Relaxed surfaces of Hf4C3O (R-3m)

Miller indices refer to the conventional cell with roughly a = 3.3 Å, c = 32.0 Å. A slab's termination, or an adsorbate's site, needn't be the most stable one. Unless it was free, the lattice is the bulk crystal's, which may come from another functional.

A (0001) slab (6 C, 8 Hf and 2 O atoms), relaxed in r2SCAN:
16
Lattice="3.2814 0 0 0 5.6836 0 0 0 25.6334" pbc="T T F"
O 0 5.625 7.825
Hf 1.641 0.888 8.81
Hf 0 3.859 8.901
C 0 1.887 10.084
C 1.641 4.733 10.102
Hf 0 0.012 11.529
Hf 1.641 2.826 11.495
C 1.641 0.947 12.817
C 0 3.789 12.817
Hf 0 1.882 14.104
Hf 1.641 4.752 14.139
C 0 0.007 15.549
C 1.641 2.845 15.531
Hf 0 3.719 16.733
Hf 1.641 1.007 16.824
O 0 1.953 17.808

A (0001) slab (3 C, 4 Hf and 1 O atoms), relaxed in r2SCAN with the first 4 atoms held:
8
Lattice="3.2814 0 0 -1.6407 2.8418 0 0 0 24.188" pbc="T T F"
Hf 0 1.895 10.077
C 0 0 11.371
Hf 1.641 0.947 12.665
C 0 1.895 14.107
Hf 0 0 7.467
C 1.641 0.947 8.623
Hf 0 0 15.448
O 1.641 0.947 16.367

A (0001) slab (9 C, 12 Hf and 3 O atoms), relaxed in r2SCAN with the first 9 atoms held:
24
Lattice="5.6836 0 0 2.8418 4.9221 0 0 0 25.6334" pbc="T T F"
Hf 0 0 11.523
Hf 2.842 1.641 11.523
Hf 5.684 3.281 11.523
C 3.789 0 12.817
C 0.947 1.641 12.817
C 3.789 3.281 12.817
Hf 1.895 0 14.111
Hf 4.736 1.641 14.111
Hf 1.895 3.281 14.111
O 5.683 0.001 7.813
O 2.842 1.641 7.813
Hf 3.863 0.128 8.854
Hf 1.022 1.511 8.852
Hf 3.64 3.281 8.852
C 4.738 1.643 10.09
C 7.576 3.282 10.089
C 4.738 4.921 10.089
C 5.669 0.023 15.546
C 2.869 1.64 15.546
C 5.67 3.257 15.547
Hf 3.838 0.084 16.749
Hf 6.533 1.642 16.751
Hf 3.839 3.197 16.751
O 4.735 1.638 17.821
